Relaxed structures from a DFT study of SiHF2 adsorbed on Si-terminated tetragonal MoSi2(112)

They can include metastable forms and reference structures, such as a clean host or a free molecule. Learned potentials proposed many of the starting structures, and made any amorphous part.

A slab (F2HMo24Si61), relaxed in rev-vdW-DF2 with the first 48 atoms held:
88
Lattice="12.8556 0 0 -3.222 9.6417 0 0 0 25" pbc="T T F"
Si 3.178 3.18 6
Si 9.606 3.18 6
Si -0.039 6.394 6
Si 6.389 6.394 6
Si 3.172 9.608 6
Si 9.6 9.608 6
Si 5.609 2.397 6.673
Si 12.036 2.397 6.673
Si 2.392 5.611 6.673
Si 8.82 5.611 6.673
Si -0.825 8.825 6.673
Si 5.603 8.825 6.673
Mo 1.581 1.583 7.321
Mo 8.009 1.583 7.321
Mo 4.793 4.797 7.321
Mo 11.22 4.797 7.321
Mo 1.576 8.011 7.321
Mo 8.004 8.011 7.321
Si 3.982 0.769 7.968
Si 10.41 0.769 7.968
Si 0.765 3.983 7.968
Si 7.193 3.983 7.968
Si 3.977 7.197 7.968
Si 10.404 7.197 7.968
Si 3.196 3.199 8.641
Si 9.624 3.199 8.641
Si -0.02 6.413 8.641
Si 6.407 6.413 8.641
Si 3.191 9.627 8.641
Si 9.619 9.627 8.641
Mo 5.597 2.385 9.289
Mo 12.024 2.385 9.289
Mo 2.38 5.599 9.289
Mo 8.808 5.599 9.289
Mo -0.836 8.813 9.289
Mo 5.591 8.813 9.289
Si 1.57 1.571 9.937
Si 7.997 1.571 9.937
Si 4.781 4.785 9.937
Si 11.209 4.785 9.937
Si 1.564 7.999 9.937
Si 7.992 7.999 9.937
Si 4 0.787 10.609
Si 10.428 0.787 10.609
Si 0.784 4.001 10.609
Si 7.212 4.001 10.609
Si 3.995 7.215 10.609
Si 10.423 7.215 10.609
Mo 3.187 3.189 11.264
Mo 9.619 3.192 11.266
Mo -0.019 6.401 11.256
Mo 6.401 6.404 11.265
Mo 3.185 9.618 11.262
Mo 9.608 9.623 11.261
Si 5.604 2.403 11.847
Si 12.032 2.405 11.846
Si 2.388 5.619 11.847
Si -0.82 8.83 11.843
Si 5.603 8.832 11.846
Si 8.824 5.612 11.863
Si 1.589 1.566 12.723
Si 8.02 1.568 12.726
Si 4.802 4.782 12.728
Si 11.222 4.8 12.743
Si 1.585 7.997 12.731
Si 8.024 7.992 12.735
Mo -2.41 7.227 13.142
Mo 4.022 0.806 13.174
Mo 10.451 0.81 13.175
Mo 0.802 4.018 13.169
Mo 7.227 4.014 13.163
Mo 4.021 7.234 13.168
Si 3.215 3.142 13.863
Si 9.62 3.164 13.858
Si 6.445 6.346 13.861
Si -0.005 6.36 13.861
Si 3.213 9.571 13.86
Si 9.64 9.556 13.866
Si -0.6 2.288 14.312
Si 5.842 2.294 14.316
Si 2.612 5.506 14.314
Si -0.656 8.731 14.305
Si 5.831 8.715 14.312
Si 9.035 5.506 14.446
Si 8.931 5.532 16.788
F 8.044 6.785 17.277
H 8.374 4.311 17.438
F 10.407 5.763 17.387

A slab (F2HMo24Si61), relaxed in rev-vdW-DF2 with the first 48 atoms held:
88
Lattice="12.8556 0 0 -3.222 9.6417 0 0 0 25" pbc="T T F"
Si 3.178 3.18 6
Si 9.606 3.18 6
Si -0.039 6.394 6
Si 6.389 6.394 6
Si 3.172 9.608 6
Si 9.6 9.608 6
Si 5.609 2.397 6.673
Si 12.036 2.397 6.673
Si 2.392 5.611 6.673
Si 8.82 5.611 6.673
Si -0.825 8.825 6.673
Si 5.603 8.825 6.673
Mo 1.581 1.583 7.321
Mo 8.009 1.583 7.321
Mo 4.793 4.797 7.321
Mo 11.22 4.797 7.321
Mo 1.576 8.011 7.321
Mo 8.004 8.011 7.321
Si 3.982 0.769 7.968
Si 10.41 0.769 7.968
Si 0.765 3.983 7.968
Si 7.193 3.983 7.968
Si 3.977 7.197 7.968
Si 10.404 7.197 7.968
Si 3.196 3.199 8.641
Si 9.624 3.199 8.641
Si -0.02 6.413 8.641
Si 6.407 6.413 8.641
Si 3.191 9.627 8.641
Si 9.619 9.627 8.641
Mo 5.597 2.385 9.289
Mo 12.024 2.385 9.289
Mo 2.38 5.599 9.289
Mo 8.808 5.599 9.289
Mo -0.836 8.813 9.289
Mo 5.591 8.813 9.289
Si 1.57 1.571 9.937
Si 7.997 1.571 9.937
Si 4.781 4.785 9.937
Si 11.209 4.785 9.937
Si 1.564 7.999 9.937
Si 7.992 7.999 9.937
Si 4 0.787 10.609
Si 10.428 0.787 10.609
Si 0.784 4.001 10.609
Si 7.212 4.001 10.609
Si 3.995 7.215 10.609
Si 10.423 7.215 10.609
Mo 3.198 3.187 11.256
Mo 9.618 3.19 11.264
Mo -0.031 6.409 11.261
Mo 6.402 6.404 11.261
Mo 3.182 9.617 11.263
Mo 9.613 9.62 11.266
Si 5.605 2.405 11.847
Si 2.397 5.616 11.844
Si 8.82 5.618 11.846
Si -0.829 8.833 11.845
Si 5.599 8.83 11.848
Si 12.04 2.399 11.864
Si 1.584 1.586 12.742
Si 8.018 1.569 12.729
Si 4.802 4.783 12.732
Si 11.24 4.778 12.735
Si 1.584 7.995 12.722
Si 8.015 7.996 12.727
Mo 0.807 4.013 13.142
Mo 4.019 0.804 13.168
Mo 10.442 0.8 13.163
Mo 7.238 4.02 13.167
Mo -2.41 7.238 13.175
Mo 4.017 7.233 13.174
Si 3.212 3.147 13.861
Si 9.662 3.132 13.862
Si 0 6.343 13.865
Si 6.43 6.358 13.86
Si 3.21 9.571 13.863
Si 9.615 9.592 13.857
Si 5.826 2.296 14.315
Si 2.558 5.518 14.306
Si 9.046 5.502 14.312
Si -0.604 8.715 14.311
Si 5.832 8.724 14.316
Si -0.604 2.289 14.447
Si -0.712 2.335 16.79
F 11.297 3.621 17.262
F 0.77 2.522 17.389
H 11.545 1.143 17.456

A slab (F2HMo24Si61), relaxed in rev-vdW-DF2 with the first 48 atoms held:
88
Lattice="12.8556 0 0 -3.222 9.6417 0 0 0 25" pbc="T T F"
Si 3.178 3.18 6
Si 9.606 3.18 6
Si -0.039 6.394 6
Si 6.389 6.394 6
Si 3.172 9.608 6
Si 9.6 9.608 6
Si 5.609 2.397 6.673
Si 12.036 2.397 6.673
Si 2.392 5.611 6.673
Si 8.82 5.611 6.673
Si -0.825 8.825 6.673
Si 5.603 8.825 6.673
Mo 1.581 1.583 7.321
Mo 8.009 1.583 7.321
Mo 4.793 4.797 7.321
Mo 11.22 4.797 7.321
Mo 1.576 8.011 7.321
Mo 8.004 8.011 7.321
Si 3.982 0.769 7.968
Si 10.41 0.769 7.968
Si 0.765 3.983 7.968
Si 7.193 3.983 7.968
Si 3.977 7.197 7.968
Si 10.404 7.197 7.968
Si 3.196 3.199 8.641
Si 9.624 3.199 8.641
Si -0.02 6.413 8.641
Si 6.407 6.413 8.641
Si 3.191 9.627 8.641
Si 9.619 9.627 8.641
Mo 5.597 2.385 9.289
Mo 12.024 2.385 9.289
Mo 2.38 5.599 9.289
Mo 8.808 5.599 9.289
Mo -0.836 8.813 9.289
Mo 5.591 8.813 9.289
Si 1.57 1.571 9.937
Si 7.997 1.571 9.937
Si 4.781 4.785 9.937
Si 11.209 4.785 9.937
Si 1.564 7.999 9.937
Si 7.992 7.999 9.937
Si 4 0.787 10.609
Si 10.428 0.787 10.609
Si 0.784 4.001 10.609
Si 7.212 4.001 10.609
Si 3.995 7.215 10.609
Si 10.423 7.215 10.609
Mo 3.198 3.187 11.255
Mo 9.618 3.19 11.264
Mo -0.031 6.409 11.26
Mo 6.402 6.404 11.262
Mo 3.181 9.617 11.264
Mo 9.614 9.62 11.266
Si 5.604 2.405 11.847
Si 2.397 5.615 11.844
Si 8.82 5.617 11.846
Si -0.829 8.833 11.846
Si 5.599 8.831 11.847
Si 12.04 2.399 11.863
Si 1.583 1.586 12.744
Si 8.018 1.569 12.729
Si 4.802 4.784 12.733
Si 11.239 4.777 12.737
Si 1.584 7.994 12.722
Si 8.015 7.996 12.727
Mo 0.807 4.013 13.143
Mo 4.019 0.804 13.169
Mo 10.443 0.801 13.161
Mo 7.238 4.02 13.168
Mo -2.41 7.238 13.175
Mo 4.017 7.234 13.173
Si 3.214 3.149 13.858
Si 9.662 3.133 13.862
Si 0 6.343 13.864
Si 6.429 6.358 13.861
Si 3.21 9.569 13.863
Si 9.616 9.594 13.858
Si 5.831 2.292 14.314
Si 2.556 5.521 14.308
Si 9.042 5.506 14.313
Si -0.605 8.715 14.312
Si 5.834 8.725 14.315
Si -0.612 2.29 14.444
Si -0.659 2.455 16.783
F 11.379 3.783 17.189
H 0.679 2.549 17.434
F 11.422 1.219 17.46

A slab (F2HMo24Si61), relaxed in rev-vdW-DF2 with the first 48 atoms held:
88
Lattice="12.8556 0 0 -3.222 9.6417 0 0 0 25" pbc="T T F"
Si 3.178 3.18 6
Si 9.606 3.18 6
Si -0.039 6.394 6
Si 6.389 6.394 6
Si 3.172 9.608 6
Si 9.6 9.608 6
Si 5.609 2.397 6.673
Si 12.036 2.397 6.673
Si 2.392 5.611 6.673
Si 8.82 5.611 6.673
Si -0.825 8.825 6.673
Si 5.603 8.825 6.673
Mo 1.581 1.583 7.321
Mo 8.009 1.583 7.321
Mo 4.793 4.797 7.321
Mo 11.22 4.797 7.321
Mo 1.576 8.011 7.321
Mo 8.004 8.011 7.321
Si 3.982 0.769 7.968
Si 10.41 0.769 7.968
Si 0.765 3.983 7.968
Si 7.193 3.983 7.968
Si 3.977 7.197 7.968
Si 10.404 7.197 7.968
Si 3.196 3.199 8.641
Si 9.624 3.199 8.641
Si -0.02 6.413 8.641
Si 6.407 6.413 8.641
Si 3.191 9.627 8.641
Si 9.619 9.627 8.641
Mo 5.597 2.385 9.289
Mo 12.024 2.385 9.289
Mo 2.38 5.599 9.289
Mo 8.808 5.599 9.289
Mo -0.836 8.813 9.289
Mo 5.591 8.813 9.289
Si 1.57 1.571 9.937
Si 7.997 1.571 9.937
Si 4.781 4.785 9.937
Si 11.209 4.785 9.937
Si 1.564 7.999 9.937
Si 7.992 7.999 9.937
Si 4 0.787 10.609
Si 10.428 0.787 10.609
Si 0.784 4.001 10.609
Si 7.212 4.001 10.609
Si 3.995 7.215 10.609
Si 10.423 7.215 10.609
Mo 3.191 3.19 11.262
Mo 9.613 3.195 11.26
Mo -0.03 6.403 11.264
Mo 6.402 6.406 11.266
Mo 3.185 9.618 11.264
Mo 9.62 9.614 11.256
Si 5.609 2.404 11.846
Si 12.041 2.401 11.844
Si 2.388 5.617 11.847
Si 8.816 5.619 11.846
Si -0.829 8.833 11.847
Si 5.607 8.827 11.863
Si 1.59 1.57 12.733
Si 8.028 1.563 12.737
Si 4.804 4.782 12.727
Si 11.228 4.78 12.722
Si 1.585 7.997 12.728
Si 8.005 8.014 12.743
Mo 10.452 0.799 13.143
Mo 4.027 0.806 13.168
Mo 0.806 4.02 13.173
Mo 7.234 4.024 13.175
Mo -2.415 7.232 13.169
Mo 4.01 7.229 13.161
Si 3.218 3.143 13.861
Si 9.645 3.129 13.864
Si -0.002 6.355 13.863
Si 6.404 6.379 13.858
Si 3.229 9.56 13.862
Si 9.637 9.576 13.858
Si -0.654 2.306 14.308
Si 5.833 2.29 14.312
Si 2.624 5.51 14.315
Si 9.04 5.5 14.312
Si -0.601 8.719 14.314
Si 5.813 8.715 14.445
Si 5.761 8.854 16.787
F 8.107 0.496 17.211
F 5.045 7.574 17.447
H 7.095 8.998 17.439

A slab (F2HMo24Si61), relaxed in rev-vdW-DF2 with the first 48 atoms held:
88
Lattice="12.8556 0 0 -3.222 9.6417 0 0 0 25" pbc="T T F"
Si 3.178 3.18 6
Si 9.606 3.18 6
Si -0.039 6.394 6
Si 6.389 6.394 6
Si 3.172 9.608 6
Si 9.6 9.608 6
Si 5.609 2.397 6.673
Si 12.036 2.397 6.673
Si 2.392 5.611 6.673
Si 8.82 5.611 6.673
Si -0.825 8.825 6.673
Si 5.603 8.825 6.673
Mo 1.581 1.583 7.321
Mo 8.009 1.583 7.321
Mo 4.793 4.797 7.321
Mo 11.22 4.797 7.321
Mo 1.576 8.011 7.321
Mo 8.004 8.011 7.321
Si 3.982 0.769 7.968
Si 10.41 0.769 7.968
Si 0.765 3.983 7.968
Si 7.193 3.983 7.968
Si 3.977 7.197 7.968
Si 10.404 7.197 7.968
Si 3.196 3.199 8.641
Si 9.624 3.199 8.641
Si -0.02 6.413 8.641
Si 6.407 6.413 8.641
Si 3.191 9.627 8.641
Si 9.619 9.627 8.641
Mo 5.597 2.385 9.289
Mo 12.024 2.385 9.289
Mo 2.38 5.599 9.289
Mo 8.808 5.599 9.289
Mo -0.836 8.813 9.289
Mo 5.591 8.813 9.289
Si 1.57 1.571 9.937
Si 7.997 1.571 9.937
Si 4.781 4.785 9.937
Si 11.209 4.785 9.937
Si 1.564 7.999 9.937
Si 7.992 7.999 9.937
Si 4 0.787 10.609
Si 10.428 0.787 10.609
Si 0.784 4.001 10.609
Si 7.212 4.001 10.609
Si 3.995 7.215 10.609
Si 10.423 7.215 10.609
Mo 3.187 3.192 11.267
Mo 9.613 3.189 11.264
Mo -0.025 6.393 11.255
Mo 6.407 6.401 11.258
Mo 3.182 9.618 11.265
Mo 9.613 9.623 11.259
Si 5.604 2.4 11.845
Si 8.815 5.623 11.845
Si -0.824 8.834 11.845
Si 5.609 8.835 11.839
Si 12.042 2.405 11.86
Si 2.382 5.603 11.95
Si 1.584 1.565 12.747
Si 8.02 1.558 12.721
Si 4.821 4.806 12.665
Si 11.225 4.773 12.733
Si 1.596 7.983 12.729
Si 8.015 7.997 12.736
Mo 4.028 0.806 13.174
Mo 10.449 0.81 13.159
Mo 0.784 4.007 13.23
Mo 7.229 4.021 13.172
Mo -2.412 7.236 13.159
Mo 4.04 7.236 13.152
Si 3.215 3.142 13.842
Si -0.018 6.362 13.833
Si 9.637 9.585 13.846
Si 9.646 3.129 13.861
Si 6.431 6.351 13.864
Si 3.208 9.534 13.874
Si 5.889 2.245 14.302
Si 9.079 5.486 14.308
Si -0.583 8.706 14.315
Si 5.833 8.725 14.287
Si -0.616 2.275 14.466
Si 2.898 5.495 14.571
Si 1.271 4.316 15.72
F 12.093 2.228 16.094
H 1.914 3.274 16.58
F 0.218 5.08 16.695
